Relaxed point defects in Bi7O9K3Se3 (P63)

Each is one defect in a periodic cell, named by the atoms that it adds and removes. Nearby atoms may have rearranged, and its site needn't be the most stable one. Unless it was free, the lattice is the bulk crystal's, which may come from another functional.

One Bi vacancy (Bi27K12O36Se12, net moment 1 μB), relaxed in r2SCAN:
87
Lattice="0 0 11.6569 15.3603 0 0 -7.6802 13.3024 0" pbc="T T T"
O 4.853 0.794 0.041
O 12.245 3.752 0.048
O -4.541 9.48 0.022
O 6.025 8.654 0.068
O 2.699 12.548 0.13
O 1.951 4.691 0.163
Se 9.476 6.115 1.085
Se 7.108 4.187 1.2
Se 8.199 2.107 1.272
O -0.753 4.632 1.373
Bi -2.814 5.302 1.437
O 4.05 10.271 1.383
O -3.273 11.638 1.43
K 11.604 1.432 1.495
K 3.169 2.532 1.487
Bi 4.513 8.257 1.463
K 8.388 9.287 1.493
Bi -3.079 9.586 1.504
Bi -1.679 13.04 1.451
Bi 0.894 5.848 1.567
Bi 2.155 11.144 1.576
O 4.972 0.765 2.942
O 12.228 3.91 2.956
O 1.66 4.605 3.038
O 5.894 8.602 2.965
O -4.54 9.552 2.964
O 2.904 12.422 3.008
Se -1.622 7.116 4.118
Se 2.407 8.312 4.122
Se -0.628 11.198 4.133
O 10.957 1.686 4.237
O 3.762 3.046 4.169
Bi 10.481 8.009 4.349
O 8.46 8.619 4.265
Bi 9.448 0.227 4.411
Bi 5.622 2.147 4.368
Bi 10.71 3.737 4.38
K -0.712 3.892 4.399
Bi 3.161 5.042 4.444
Bi 6.811 7.401 4.434
K 4.687 10.769 4.448
K -3.933 11.923 4.377
Bi 0.04 8.868 5.209
O 4.832 0.905 5.84
O 12.176 3.745 5.86
O 1.826 4.534 5.947
O 6.064 8.691 5.873
O -4.584 9.413 5.861
O 2.862 12.596 5.92
Se 8.366 2.08 7.031
Se 9.344 6.187 7.026
Se 5.308 5.025 7.093
O -0.772 4.553 7.245
O 4.127 10.35 7.221
O -3.331 11.676 7.165
Bi -1.76 13.088 7.248
Bi -2.793 5.242 7.277
Bi 4.551 8.275 7.273
K 8.375 9.401 7.331
Bi -3.106 9.621 7.33
K 11.655 1.439 7.379
K 3.125 2.481 7.379
Bi 0.895 5.756 7.387
Bi 2.249 11.204 7.36
Bi 7.697 4.415 8.11
O 4.88 0.778 8.768
O 12.203 3.866 8.799
O 5.926 8.689 8.792
O -4.553 9.585 8.79
O 1.677 4.528 8.88
O 2.946 12.456 8.853
Se -1.634 7.102 9.861
Se 2.386 8.271 9.89
Se -0.658 11.182 9.868
O 8.458 8.696 10.139
Bi 9.407 0.22 10.21
O 10.946 1.664 10.234
Bi 3.204 5.055 10.2
Bi 6.822 7.465 10.22
Bi 10.473 8.025 10.223
Bi 5.601 2.073 10.256
O 3.753 3.018 10.28
Bi 10.734 3.731 10.295
K -0.701 3.9 10.295
K 4.642 10.756 10.259
K -3.951 11.898 10.252
Bi 0.018 8.858 10.953
